Relaxed structures from a DFT study of these cases:
- the reaction O-H* + HfCp(NMe2)3 → O-Hf(C5H5)(NMe2)2* + HNMe2 (HfCp(NMe2)3 = (cyclopentadienyl)tris(dimethylamido)hafnium) at a full inhibitor layer of trimethoxy(propyl)silane (bound by Si(nPr)(OMe)3 + H* → SiC5H13O2* + CH4O; 2.8 per nm²), less one molecule per cell, on amorphous SiO2 with 4.1 OH per nm²
- (cyclopentadienyl)tris(dimethylamido)hafnium adsorbed on a full inhibitor layer of trimethoxy(propyl)silane (bound by Si(nPr)(OMe)3 + H* → SiC5H13O2* + CH4O; 2.8 per nm²), less one molecule per cell, on amorphous SiO2 with 4.1 OH per nm²
- the reaction O-[C5H13O2Si]* + HfCp(NMe2)3 → O-Hf(C5H5)(NMe2)2* + [C5H13O2Si]NMe2 (HfCp(NMe2)3 = (cyclopentadienyl)tris(dimethylamido)hafnium) at a full inhibitor layer of trimethoxy(propyl)silane (bound by Si(nPr)(OMe)3 + H* → SiC5H13O2* + CH4O; 2.8 per nm²), less one molecule per cell, on amorphous SiO2 with 4.1 OH per nm²
- the reaction O-[C5H13O2Si]* + HfCp(NMe2)3 → O-Hf(C5H5)(NMe2)2* + [C5H13O2Si]NMe2 (HfCp(NMe2)3 = (cyclopentadienyl)tris(dimethylamido)hafnium) at a full inhibitor layer of trimethoxy(propyl)silane (bound by Si(nPr)(OMe)3 + H* → SiC5H13O2* + CH4O; 2.8 per nm²) on amorphous SiO2 with 4.1 OH per nm²
- (cyclopentadienyl)tris(dimethylamido)hafnium adsorbed on a full inhibitor layer of trimethoxy(propyl)silane (bound by Si(nPr)(OMe)3 + H* → SiC5H13O2* + CH4O; 2.8 per nm²) on amorphous SiO2 with 4.1 OH per nm²
- the reaction O-H* + HfCp(NMe2)3 → O-Hf(C5H5)(NMe2)2* + HNMe2 (HfCp(NMe2)3 = (cyclopentadienyl)tris(dimethylamido)hafnium) at a full inhibitor layer of trimethoxy(propyl)silane (bound by Si(nPr)(OMe)3 + H* → SiC5H13O2* + CH4O; 2.8 per nm²) on amorphous SiO2 with 4.1 OH per nm²

They can include metastable forms and reference structures, such as a clean host or a free molecule. Learned potentials proposed many of the starting structures, and made any amorphous part.

A slab (C24H64HfN2O66Si32), relaxed in r2SCAN+rVV10 with the first 34 atoms held:
189
Lattice="12.0481 0 0 -0.1842 12.0409 0 0 0 32.5" pbc="T T F"
H 6.495 8.504 6
H 1.397 2.37 6.221
H 5.891 4.253 6.189
H 11.44 11.547 6.236
O 0.269 11.591 6.618
O 0.771 2.226 6.933
O 8.161 3.645 7.092
H 10.633 4.226 7.212
Si 6.606 3.958 7.436
Si 6.571 8.685 7.449
Si 0.771 0.764 7.654
O 7.192 10.182 7.744
H 2.94 4.14 7.884
Si 9.444 3.98 8.027
O 5.941 2.668 8.148
O 7.549 7.546 8.092
O 5.076 8.57 8.086
O 2.237 0.405 8.21
O 6.488 5.182 8.481
O 9.145 0.083 8.704
O 11.695 0.874 8.784
O 9.067 5.368 8.81
O 3.884 10.753 8.875
O 9.703 2.679 8.951
Si 7.654 6.183 8.968
Si 7.948 10.878 9.001
Si 3.326 0.06 9.347
Si 10.2 1.178 9.301
Si 4.285 9.267 9.312
O 8.806 9.659 9.647
O 2.968 8.441 9.835
O 6.863 11.426 10.101
O 5.329 9.28 10.562
O 2.308 11.819 10.685
Si 3 4.319 9.336
O 2.992 5.909 9.511
O 4.473 1.168 9.669
Si 5.353 2.529 9.652
O 4.366 3.751 9.986
O 1.787 3.629 10.161
O 7.344 6.443 10.542
Si 2.827 7.044 10.623
O 6.574 2.703 10.719
O 10.373 1.094 10.896
Si 9.21 9.478 11.214
O 1.402 6.803 11.373
O 10.709 9.998 11.432
O 11.768 3.275 11.613
O 4.109 7.072 11.632
Si 1.337 3.347 11.694
Si 7.146 11.511 11.706
O 9.117 3.2 11.812
O 9.014 7.973 11.75
O 7.991 0.912 11.901
Si 10.512 2.324 11.933
Si 7.645 2.473 11.9
Si 4.977 8.428 11.932
Si 7.673 7.087 11.996
Si 1.998 0.334 12.112
O 8.216 10.39 12.098
O 2.025 1.962 12.207
O 0.288 11.916 12.262
O 6.412 7.988 12.519
O 1.744 4.589 12.682
Si 11.49 10.622 12.699
Si 1.193 6.121 12.85
O 5.957 11.391 12.801
O 4.033 9.334 12.878
O 7.941 6.003 13.15
O 0.477 9.446 13.108
O 2.709 11.665 13.251
O 10.745 1.769 13.419
O 7.087 2.809 13.377
O 11.761 6.06 13.533
H 9.459 4.012 13.663
O 1.955 7.206 13.808
O 10.448 11.169 13.827
Si 3.363 10.355 13.943
Si 1.179 8.578 14.281
Si 10.232 0.597 14.422
Si 5.93 11.445 14.446
O 8.644 0.883 14.539
O 9.387 4.344 14.568
Si 7.4 1.901 14.705
H 5.035 3.138 14.651
Si 8.535 5.767 14.656
O 6.128 0.95 14.944
H 4.354 5.694 14.9
O 9.683 6.896 14.942
O 2.323 9.537 14.884
O 4.504 10.884 14.929
Si 11.276 6.661 15
H 0.347 3.248 15.08
H 1.794 2.204 15.163
O -0.038 8.109 15.226
O 7.08 10.586 15.154
H 5.676 8.206 15.35
C 4.714 3.606 15.566
C 1.175 2.92 15.715
H 8.455 3.44 15.667
C 4.321 4.952 15.685
O 7.486 5.644 15.831
O 10.86 0.782 15.867
O 7.659 2.917 15.941
H 1.788 3.779 15.982
H 3.053 0.454 16.242
O 11.747 5.757 16.252
C 5.561 8.309 16.435
O 0.93 11.792 16.455
H 4.73 8.994 16.636
H 10.653 9.795 16.614
C 4.557 2.978 16.83
Si 7.259 10.304 16.779
O 0.669 2.349 16.923
H 5.349 7.339 16.87
H 9.462 8.502 16.894
C 2.27 11.898 16.933
Si 0.014 0.861 16.957
C 3.924 5.167 17.018
O 6.773 8.771 17.026
H 2.694 10.897 16.999
H 4.781 1.947 17.059
Hf 6.413 4.586 17.227
C 9.826 9.469 17.246
O 8.805 10.458 17.223
H 1.925 7.623 17.257
H 5.287 11.659 17.267
H 3.567 6.096 17.429
H 0.493 8.539 17.627
H 9.315 3.073 17.672
C 4.059 3.95 17.728
H 6.926 0.457 17.755
Si 0.112 6.1 17.811
C 6.251 11.516 17.769
H 2.504 0.329 17.921
C 1.084 7.682 17.962
H 10.184 9.357 18.275
O 1.077 4.954 18.436
H 8.322 6.143 18.372
H 10.396 0.034 18.455
H 8.642 1.672 18.516
C 8.728 2.771 18.541
C 11.376 0.491 18.638
N 7.452 3.444 18.614
O 10.728 6.134 18.6
N 6.221 6.034 18.655
H 3.485 8.823 18.706
H 3.82 3.796 18.77
H 0.235 10.7 18.943
C 7.542 6.491 19.053
H 7.592 7.588 19.055
H 2.247 10.002 19.125
H 11.174 1.427 19.167
H 1.318 3.059 19.154
H 5.436 10.132 19.212
C 5.992 11.075 19.22
H 9.333 3.016 19.43
H 11.741 3.718 19.384
C 0.759 3.961 19.394
H 4.242 6.213 19.352
C 1.633 7.934 19.374
C 2.677 9.042 19.409
H 5.224 7.685 19.497
C -0.03 11.591 19.52
C 5.246 6.586 19.554
H 7.882 10.096 19.661
H 5.339 11.81 19.703
H 1.103 0.023 19.798
H 2.07 7.012 19.771
C 6.892 3.257 19.938
H 5.946 3.79 20.047
C 10.627 6.32 20.004
H 0.808 8.196 20.046
H 7.858 11.814 20.05
H 7.791 6.127 20.061
C 7.256 10.901 20.053
H 6.704 2.192 20.153
H 10.161 7.287 20.214
H 1.038 4.31 20.394
H 9.998 5.531 20.42
H 3.12 9.151 20.401
H 11.601 6.286 20.5
H 10.345 10.655 20.526
H 5.486 6.336 20.602
H 7.573 3.622 20.725
C 11.275 11.171 20.781
H 7.012 10.66 21.089
H 11.193 -0.001 21.387
H 11.877 10.501 21.4

A slab (C15H48O66Si32), relaxed in r2SCAN+rVV10 with the first 34 atoms held:
161
Lattice="12.0481 0 0 -0.1842 12.0409 0 0 0 30" pbc="T T F"
H 6.495 8.504 6
H 1.397 2.37 6.221
H 5.891 4.253 6.189
H 11.44 11.547 6.235
O 0.269 11.591 6.618
O 0.771 2.226 6.933
O 8.161 3.645 7.092
H 10.633 4.226 7.212
Si 6.606 3.958 7.436
Si 6.571 8.685 7.449
Si 0.771 0.764 7.654
O 7.192 10.182 7.744
H 2.94 4.14 7.884
Si 9.444 3.98 8.027
O 5.941 2.668 8.148
O 7.549 7.546 8.092
O 5.076 8.57 8.086
O 2.237 0.405 8.21
O 6.488 5.182 8.481
O 9.145 0.083 8.704
O 11.695 0.874 8.784
O 9.067 5.368 8.81
O 3.884 10.753 8.875
O 9.703 2.679 8.951
Si 7.654 6.183 8.968
Si 7.948 10.878 9.001
Si 3.326 0.06 9.346
Si 10.2 1.178 9.301
Si 4.285 9.267 9.312
O 8.806 9.659 9.647
O 2.968 8.441 9.835
O 6.863 11.426 10.101
O 5.329 9.28 10.562
O 2.308 11.819 10.685
Si 3.033 4.301 9.33
O 3.066 5.895 9.479
O 4.48 1.155 9.662
Si 5.374 2.504 9.666
O 4.39 3.73 9.999
O 1.802 3.614 10.134
O 7.303 6.447 10.525
Si 2.864 7.026 10.584
O 6.569 2.612 10.777
O 10.358 1.09 10.9
Si 9.187 9.459 11.218
O 1.42 6.768 11.281
O 10.665 9.998 11.494
O 11.749 3.283 11.566
O 4.12 7.07 11.621
Si 1.323 3.329 11.657
O 9.008 7.941 11.722
Si 7.111 11.472 11.72
Si 10.51 2.321 11.937
O 9.079 3.149 11.857
Si 4.967 8.434 11.939
O 7.991 0.842 12.03
Si 7.614 2.401 11.998
Si 7.649 7.087 11.965
Si 1.962 0.3 12.107
O 8.153 10.322 12.101
O 1.96 1.929 12.189
O 0.276 11.833 12.303
O 6.407 7.989 12.516
O 1.781 4.566 12.631
Si 1.237 6.105 12.757
Si 11.409 10.607 12.791
O 5.9 11.346 12.79
O 4.025 9.317 12.907
O 7.912 5.97 13.087
O 2.696 11.628 13.215
O 0.274 9.373 13.303
O 10.799 1.794 13.422
O 11.795 6.035 13.389
O 7.07 2.757 13.477
H 9.31 3.892 13.52
O 1.975 7.207 13.711
O 10.365 11.241 13.872
Si 3.318 10.343 13.957
Si 1.157 8.495 14.336
O 9.311 4.228 14.429
Si 5.898 11.343 14.44
Si 10.312 0.695 14.512
Si 8.64 5.699 14.508
O 8.784 1.088 14.843
O 9.779 6.819 14.796
Si 7.395 1.943 14.879
Si 11.348 6.475 14.907
O 2.285 9.502 14.888
O 6.277 0.785 15.008
H 3.177 1.673 14.99
H 1.525 2.338 14.968
H 5.732 7.33 14.966
O 4.429 10.915 14.952
O 6.894 10.238 15.063
O 0.116 7.817 15.371
H 4.389 8.318 15.468
C 2.246 1.755 15.551
H 4.971 5.128 15.668
O 1.761 0.437 15.797
O 7.642 5.696 15.787
C 5.319 7.871 15.825
H 9.401 9.632 15.785
O 11.176 0.81 15.861
H 3.38 5.863 15.875
O 11.697 5.316 15.973
H 7.366 3.847 16.105
O 7.213 2.891 16.156
H 7.709 6.534 16.287
Si 6.55 9.175 16.287
C 4.313 5.617 16.39
H 2.448 2.286 16.487
O 7.946 8.383 16.607
Si 0.402 0.178 16.67
H 9.846 3.214 16.657
C 9.165 9.143 16.73
O -0.026 10.606 16.733
C 4.98 6.871 16.942
H 9.961 8.453 16.986
H 4.089 4.898 17.181
H 5.876 6.584 17.5
H 9.059 9.895 17.517
H 5.02 11.707 17.525
Si 11.659 5.309 17.614
H 1.613 9.673 17.614
O 6.17 9.982 17.649
H 4.095 10.197 17.562
C 9.845 3.347 17.738
H 4.324 7.359 17.673
H 0.073 8.79 17.66
C 0.53 9.775 17.744
H 1.773 6.391 17.82
H 9.011 3.994 18.019
O 10.628 6.532 17.965
C 4.984 10.702 17.952
H 1.901 4.666 18.059
H 0.355 2.043 18.197
H 9.717 2.376 18.216
O 11.089 3.898 18.18
C 0.552 0.973 18.335
H 2.72 1.008 18.319
C 1.297 5.541 18.325
H 0.326 10.177 18.741
H 8.897 7.067 18.916
H 11.794 0.625 18.991
C 1.913 0.797 19.027
H 4.907 10.777 19.037
C 9.894 6.702 19.168
H 1.869 11.795 19.328
H 9.804 5.761 19.719
C 1.328 5.753 19.842
H 10.385 7.439 19.808
H 3.263 6.727 19.918
H 1.966 2.751 19.952
H 0.76 6.654 20.097
C 2.059 1.702 20.244
H 3.329 4.984 20.157
H 0.819 4.922 20.341
C 2.748 5.882 20.38
H 3.027 1.572 20.731
H 1.278 1.499 20.98
H 2.76 6.029 21.461

A slab (C15H48O66Si32), relaxed in r2SCAN+rVV10 with the first 34 atoms held:
161
Lattice="12.0481 0 0 -0.1842 12.0409 0 0 0 30" pbc="T T F"
H 6.495 8.504 6
H 1.397 2.37 6.221
H 5.891 4.253 6.189
H 11.44 11.547 6.236
O 0.269 11.591 6.618
O 0.771 2.226 6.933
O 8.161 3.645 7.092
H 10.633 4.226 7.212
Si 6.606 3.958 7.436
Si 6.571 8.685 7.449
Si 0.771 0.764 7.654
O 7.192 10.182 7.744
H 2.94 4.14 7.884
Si 9.444 3.98 8.027
O 5.941 2.668 8.148
O 7.549 7.546 8.092
O 5.076 8.57 8.086
O 2.237 0.405 8.21
O 6.488 5.182 8.481
O 9.145 0.083 8.704
O 11.695 0.874 8.784
O 9.067 5.368 8.81
O 3.884 10.753 8.875
O 9.703 2.679 8.951
Si 7.654 6.183 8.968
Si 7.948 10.878 9.001
Si 3.326 0.06 9.346
Si 10.2 1.178 9.301
Si 4.285 9.267 9.312
O 8.806 9.659 9.647
O 2.968 8.441 9.835
O 6.863 11.426 10.101
O 5.329 9.28 10.562
O 2.308 11.819 10.685
Si 3.021 4.304 9.329
O 3.041 5.899 9.474
O 4.472 1.16 9.659
Si 5.365 2.509 9.664
O 4.379 3.736 9.993
O 1.793 3.625 10.144
O 7.315 6.461 10.519
Si 2.857 7.027 10.584
O 6.541 2.613 10.784
O 10.357 1.097 10.904
Si 9.193 9.475 11.215
O 1.409 6.783 11.282
O 10.665 10.049 11.467
O 11.734 3.292 11.561
O 4.124 7.053 11.61
Si 1.306 3.336 11.662
O 9.028 7.959 11.729
Si 7.113 11.483 11.718
O 9.041 3.175 11.771
Si 10.457 2.365 11.908
Si 4.988 8.409 11.93
O 7.971 0.859 12.045
Si 7.602 2.429 11.996
Si 7.686 7.072 11.964
Si 1.995 0.316 12.117
O 8.16 10.336 12.099
O 1.977 1.949 12.198
O 0.3 11.877 12.327
O 6.421 7.948 12.521
O 1.723 4.583 12.648
Si 1.181 6.124 12.752
Si 11.403 10.658 12.765
O 5.897 11.319 12.78
O 4.031 9.277 12.901
O 8.005 5.917 13.029
O 2.751 11.632 13.208
O 0.25 9.412 13.277
O 10.722 1.889 13.427
O 11.725 6.084 13.37
O 7.056 2.776 13.477
O 1.92 7.217 13.719
O 10.347 11.304 13.829
Si 3.348 10.323 13.942
H 10.046 3.9 14.181
Si 1.118 8.531 14.315
Si 5.924 11.329 14.428
Si 10.279 0.742 14.494
Si 8.59 5.631 14.513
O 9.246 4.153 14.646
O 8.755 1.093 14.877
H 3.262 1.812 14.944
Si 7.362 1.954 14.873
Si 11.298 6.527 14.903
O 9.709 6.766 14.855
O 2.267 9.521 14.853
O 6.245 0.784 14.972
H 4.356 7.329 14.953
O 7.01 10.298 15.036
O 4.483 10.815 14.958
H 1.703 2.635 15.174
O 0.044 7.887 15.341
C 2.402 1.911 15.607
O 7.421 5.592 15.628
O 1.802 0.628 15.742
H 9.744 9.838 15.697
O 11.182 0.863 15.818
H 6.94 6.438 15.789
O 11.735 5.352 15.92
O 6.096 7.887 15.914
C 4.702 7.581 15.957
H 7.199 3.843 16.068
O 7.15 2.877 16.166
H 4.118 8.421 16.333
Si 6.862 9.287 16.326
Si 0.457 0.331 16.616
H 2.751 2.283 16.575
H 4.554 6.718 16.611
O 8.324 8.725 16.731
C 9.506 9.524 16.713
O 0.137 10.747 16.716
H 9.785 2.936 17.084
H 10.325 8.918 17.091
H 2.107 4.694 17.276
H 9.394 10.413 17.345
H 1.995 10.095 17.395
H 9.185 4.541 17.532
Si 11.849 5.363 17.562
H 0.637 8.955 17.557
C 0.931 10.001 17.633
H 4.962 10.214 17.593
C 6.046 10.171 17.744
H 6.378 11.216 17.704
H 1.981 6.341 17.848
C 9.776 3.686 17.874
C 1.597 5.324 18.013
O 11.084 6.737 18.011
H 0.559 2.205 18.157
O 11.116 4.063 18.204
C 0.503 1.119 18.285
H 10.42 1.054 18.609
H 6.384 7.469 18.576
H 9.252 7.374 18.673
H 0.764 10.339 18.661
H 1.427 0.823 18.798
H 9.308 3.268 18.766
C 10.162 6.924 19.074
H 4.811 8.064 19.121
C 6.371 9.575 19.121
C 11.331 0.789 19.154
C 5.891 8.138 19.287
H 7.454 9.612 19.283
H 11.089 11.749 19.322
C 1.94 4.861 19.434
H 1.653 3.811 19.548
H 3.025 4.9 19.575
H 9.91 5.977 19.56
H 10.598 7.594 19.82
H 5.922 10.2 19.899
H 11.381 2.597 20.337
H 6.097 7.764 20.292
H 1.478 6.751 20.4
C 11.354 1.516 20.493
H 0.171 5.567 20.475
C 1.257 5.687 20.516
H 0.191 1.24 21.072
H 10.474 1.279 21.095
H 1.582 5.383 21.512

A slab (C26H71HfN3O66Si32), relaxed in r2SCAN+rVV10 with the first 34 atoms held:
199
Lattice="12.0481 0 0 -0.1842 12.0409 0 0 0 32.5" pbc="T T F"
H 6.495 8.504 6
H 1.397 2.37 6.221
H 5.891 4.253 6.189
H 11.44 11.547 6.236
O 0.269 11.591 6.618
O 0.771 2.226 6.933
O 8.161 3.645 7.092
H 10.633 4.226 7.212
Si 6.606 3.958 7.436
Si 6.571 8.685 7.449
Si 0.771 0.764 7.654
O 7.192 10.182 7.744
H 2.94 4.14 7.884
Si 9.444 3.98 8.027
O 5.941 2.668 8.148
O 7.549 7.546 8.092
O 5.076 8.57 8.086
O 2.237 0.405 8.21
O 6.488 5.182 8.481
O 9.145 0.083 8.704
O 11.695 0.874 8.784
O 9.067 5.368 8.81
O 3.884 10.753 8.875
O 9.703 2.679 8.951
Si 7.654 6.183 8.968
Si 7.948 10.878 9.001
Si 3.326 0.06 9.347
Si 10.2 1.178 9.301
Si 4.285 9.267 9.312
O 8.806 9.659 9.647
O 2.968 8.441 9.835
O 6.863 11.426 10.101
O 5.329 9.28 10.562
O 2.308 11.819 10.685
Si 2.996 4.322 9.321
O 3.028 5.914 9.47
O 4.473 1.163 9.666
Si 5.345 2.528 9.651
O 4.34 3.736 9.986
O 1.754 3.668 10.131
O 7.347 6.452 10.526
Si 2.856 7.033 10.59
O 6.541 2.726 10.726
O 10.339 1.065 10.902
Si 9.25 9.499 11.195
O 1.41 6.8 11.299
O 10.736 10.041 11.434
O 11.739 3.273 11.571
O 4.131 7.051 11.609
O 9.08 3.193 11.666
Si 1.307 3.353 11.654
O 9.051 7.992 11.735
Si 7.127 11.485 11.773
Si 10.456 2.346 11.882
Si 7.608 2.53 11.918
Si 4.999 8.407 11.921
O 7.835 0.94 12.01
Si 7.725 7.082 11.957
Si 1.988 0.344 12.102
O 8.289 10.429 12.073
O 2.013 1.977 12.16
O 0.279 11.949 12.306
O 6.444 7.948 12.488
O 1.708 4.598 12.653
Si 11.419 10.7 12.744
Si 1.179 6.142 12.769
O 4.046 9.287 12.879
O 8.067 5.947 13.042
O 6.141 11.148 13.041
O 0.326 9.485 13.235
O 2.735 11.643 13.182
O 10.672 1.875 13.405
O 7.163 3.041 13.382
O 11.726 6.105 13.407
O 1.912 7.233 13.742
O 10.341 11.305 13.813
H 10.204 3.948 13.919
Si 3.365 10.346 13.898
Si 1.14 8.586 14.293
Si 10.152 0.738 14.45
O 5.961 1.137 14.55
O 9.515 4.18 14.543
Si 8.71 5.581 14.48
H 2.61 2.462 14.594
O 8.581 1.059 14.671
Si 7.275 2.07 14.705
Si 5.878 11.566 14.661
H 7.282 8.237 14.76
O 2.316 9.53 14.846
Si 11.325 6.606 14.93
O 9.725 6.79 14.916
H 5.836 7.216 14.937
O 4.439 10.877 14.933
H 0.942 2.938 14.983
C 1.806 2.352 15.321
O 0.017 8.007 15.307
O 1.483 0.971 15.426
C 6.425 8.012 15.392
H 5.827 8.913 15.5
O 7.593 5.39 15.627
O 10.943 0.892 15.847
H 8.436 9.729 15.779
H 7.317 3.862 16.013
O 11.835 5.528 16.015
O 6.638 11.205 16.026
H 4.285 1.162 16.081
O 7.177 2.892 16.072
H 7.371 6.169 16.203
H 2.151 2.749 16.282
Si 0.345 0.456 16.49
H 9.658 8.673 16.542
O 0.195 10.869 16.474
C 9.079 9.595 16.644
H 2.638 5.226 16.738
O 6.887 7.548 16.671
H 3.899 8.899 16.681
H 9.786 10.426 16.662
H 3.072 10.913 16.975
C 4.237 0.848 17.109
H 10.475 3.247 17.071
H 8.57 12.028 17.14
H 9.041 1.713 17.233
H 1.399 9.357 17.174
Si 0.341 5.555 17.549
C 0.588 10 17.521
H 4.531 7.52 17.608
C 4.319 8.59 17.637
C 3.51 11.679 17.591
C 2.187 5.526 17.691
C 8.776 0.833 17.821
H 2.501 6.565 17.849
H 11.796 9.361 17.788
O 5.525 9.322 17.895
N 8.29 9.604 17.887
H 0.579 2.315 17.976
C 10.485 3.779 18.024
H 9.768 4.602 17.971
Si 6.98 8.501 18.021
C 0.727 1.241 18.125
H 5.204 2.537 18.148
Hf 5.996 11.583 18.067
H 1.816 1.126 18.196
C 4.702 1.587 18.215
O 11.774 6.911 18.248
O 11.801 4.249 18.315
H 4.817 4.933 18.315
H 3.602 8.796 18.435
H 0.937 10.551 18.398
N 7.494 1.022 18.456
H 2.639 3.59 18.542
H 7.735 5.542 18.497
H 9.574 0.665 18.557
H 7.652 3.108 18.631
H 10.19 3.101 18.821
C 2.724 4.642 18.829
H 9.047 6.623 18.911
H 9.889 8.824 19.036
C 9.199 9.676 19.034
H 9.795 10.591 18.97
C 3.636 11.67 18.994
C 4.163 4.974 19.192
C 7.519 2.213 19.259
C 8.093 6.223 19.276
C 4.454 0.833 19.385
C 0.127 0.872 19.484
H 11.094 1.021 19.48
C 7.079 7.358 19.468
H 4.222 5.984 19.606
C 0.068 7.187 19.601
H 2.098 4.747 19.722
H 6.094 6.938 19.688
H 1.155 7.254 19.733
H 3.319 10.883 19.66
H 0.096 11.852 19.705
H 6.608 2.333 19.845
H 4.561 4.285 19.941
H 11.681 8.147 19.879
H 8.358 2.19 19.974
H 8.643 9.693 19.965
N 6.411 10.723 20.021
H 4.85 9.304 20.197
H 11.728 6.414 20.272
H 7.348 7.952 20.345
H 4.728 1.098 20.396
H 0.54 2.774 20.423
H 9.078 4.659 20.429
H 8.08 11.937 20.463
H 1.818 1.577 20.643
C 0.734 1.714 20.602
C 8.33 5.443 20.563
C 5.47 9.958 20.811
H 7.406 4.969 20.904
C 7.244 11.45 20.962
H 8.674 6.107 21.359
H 4.79 10.602 21.402
H 6.87 0.191 21.512
H 5.987 9.319 21.546
H 0.318 1.447 21.577
H 7.653 10.774 21.733

A slab (C19H52HfN2O64Si31), relaxed in r2SCAN+rVV10 with the first 34 atoms held:
169
Lattice="12.0481 0 0 -0.1842 12.0409 0 0 0 32.5" pbc="T T F"
H 6.495 8.504 6
H 1.397 2.37 6.221
H 5.891 4.253 6.189
H 11.44 11.547 6.236
O 0.269 11.591 6.618
O 0.771 2.226 6.933
O 8.161 3.645 7.092
H 10.633 4.226 7.212
Si 6.606 3.958 7.436
Si 6.571 8.685 7.449
Si 0.771 0.764 7.654
O 7.192 10.182 7.744
H 2.94 4.14 7.884
Si 9.444 3.98 8.027
O 5.941 2.668 8.148
O 7.549 7.546 8.092
O 5.076 8.57 8.086
O 2.237 0.405 8.21
O 6.488 5.182 8.481
O 9.145 0.083 8.704
O 11.695 0.874 8.784
O 9.067 5.368 8.81
O 3.884 10.753 8.875
O 9.703 2.679 8.951
Si 7.654 6.183 8.968
Si 7.948 10.878 9.001
Si 3.326 0.06 9.347
Si 10.2 1.178 9.301
Si 4.285 9.267 9.312
O 8.806 9.659 9.647
O 2.968 8.441 9.835
O 6.863 11.426 10.101
O 5.329 9.28 10.562
O 2.308 11.819 10.685
Si 3.026 4.309 9.332
O 3.051 5.902 9.484
O 4.478 1.159 9.663
Si 5.37 2.509 9.668
O 4.384 3.735 9.995
O 1.798 3.638 10.154
O 7.31 6.461 10.52
Si 2.859 7.031 10.593
O 6.548 2.624 10.799
O 10.326 1.069 10.9
Si 9.211 9.474 11.208
O 1.413 6.793 11.291
O 11.731 3.25 11.539
O 10.69 10.026 11.452
O 4.125 7.063 11.618
Si 1.299 3.337 11.666
O 9.032 7.957 11.717
Si 7.105 11.45 11.727
O 9.064 3.142 11.845
Si 10.485 2.308 11.926
Si 4.977 8.426 11.938
Si 7.599 2.405 12.015
Si 7.676 7.099 11.953
Si 1.979 0.323 12.106
O 7.937 0.839 12.061
O 8.192 10.338 12.098
O 1.982 1.955 12.199
O 0.276 11.895 12.286
O 6.417 7.969 12.522
O 1.667 4.587 12.663
Si 11.436 10.638 12.745
Si 1.147 6.136 12.756
O 5.913 11.235 12.798
O 4.016 9.283 12.911
O 7.988 5.965 13.045
O 0.347 9.419 13.2
O 2.709 11.624 13.199
O 11.67 6.16 13.33
O 10.764 1.8 13.418
O 7.123 2.779 13.518
H 9.335 3.808 13.619
O 1.902 7.188 13.755
Si 3.327 10.336 13.944
O 10.401 11.23 13.856
Si 1.125 8.536 14.306
Si 10.335 0.676 14.505
O 9.375 4.23 14.488
Si 8.608 5.65 14.5
Si 5.932 11.266 14.46
O 6.265 0.761 14.919
O 8.803 1.023 14.875
Si 7.413 1.882 14.884
Si 11.29 6.562 14.885
O 2.278 9.505 14.869
H 3.396 1.656 14.974
O 9.689 6.775 14.961
O 4.43 10.887 14.953
H 1.868 2.545 15.176
O 6.886 10.222 15.196
O -0.017 7.96 15.296
C 2.525 1.786 15.616
O 7.429 5.528 15.618
O 1.865 0.534 15.722
H 6.838 6.274 15.746
O 11.245 0.813 15.823
H 5.031 7.298 15.766
O 11.835 5.423 15.879
H 7.265 3.767 16.08
O 7.268 2.804 16.192
H 10.037 9.501 16.43
H 2.497 4.463 16.477
H 8.88 10.833 16.541
Si 0.52 0.244 16.598
H 2.866 2.13 16.598
O 0.2 10.661 16.648
H 3.527 9.263 16.721
C 5.118 7.712 16.764
H 10.031 3.277 17.051
C 9.38 10.044 17.116
Hf 6.597 9.728 17.155
H 2.686 5.983 17.31
C 4.296 8.752 17.273
H 4.352 11.747 17.346
C 2.218 4.992 17.396
Si 0.387 5.265 17.389
H 0.874 8.871 17.369
H 5.4 1.228 17.545
H 4.624 3.62 17.617
H 6.758 6.55 17.748
C 0.86 9.918 17.663
C 5.999 7.315 17.798
N 8.412 9.158 17.754
H 1.886 10.267 17.815
C 10.254 3.856 17.948
H 9.749 4.826 17.878
H 9.794 7.582 17.943
H 10.007 10.54 17.866
C 5.268 0.225 17.97
N 6.349 11.554 18.014
O 11.669 4.013 18.097
O -0.009 6.663 18.149
H 0.749 2.069 18.152
C 0.624 0.991 18.282
H 7.701 1.231 18.386
C 4.316 4.123 18.538
H 4.788 5.107 18.548
C 9.087 8.162 18.546
C 2.8 4.255 18.611
C 4.669 8.989 18.614
H 0.319 10.001 18.612
H 10.55 1.069 18.658
H 2.345 3.265 18.69
C 7.5 0.238 18.813
H 1.539 0.631 18.772
H 9.874 3.331 18.825
C 5.728 8.112 18.934
H 8.257 11.733 18.875
H 4.839 0.344 18.98
H 8.379 7.479 19.013
C 11.457 0.765 19.19
H 9.671 8.639 19.349
H 4.245 9.738 19.266
H 4.711 3.547 19.377
H 11.151 11.738 19.402
H 2.525 4.779 19.533
C 0.407 6.933 19.478
H 1.474 7.181 19.511
H 7.133 0.392 19.841
H 11.888 7.79 19.843
H 6.255 8.07 19.875
H 0.219 6.082 20.14
H 11.684 2.6 20.309
C 11.566 1.531 20.502
H 0.389 1.201 21.074
H 10.681 1.389 21.127

A molecule (C7H19NO2Si), relaxed in r2SCAN+rVV10:
30
C7H19NO2Si
Si -0.549 0.167 0.01
C 1.586 -2.476 -0.685
C 1.044 -2.141 0.699
C -0.381 -1.567 0.673
H 2.596 -2.885 -0.624
H 0.953 -3.218 -1.178
H 1.609 -1.598 -1.331
H 1.06 -3.045 1.316
H 1.713 -1.428 1.193
H -1.043 -2.245 0.121
H -0.775 -1.532 1.697
C -0.5 1.191 -2.461
O -0.361 0.057 -1.617
H 0.155 2.008 -2.143
H -1.531 1.556 -2.461
H -0.23 0.894 -3.474
C -3.212 0.025 0.241
O -2.022 0.774 0.413
H -3.284 -0.393 -0.769
H -3.273 -0.797 0.962
H -4.06 0.691 0.402
C 0.343 2.068 1.839
N 0.558 1.312 0.623
C 1.911 1.413 0.12
H 0.995 1.724 2.654
H 0.555 3.132 1.676
H -0.694 1.978 2.161
H 2.649 1.054 0.85
H 2.026 0.824 -0.792
H 2.164 2.455 -0.116
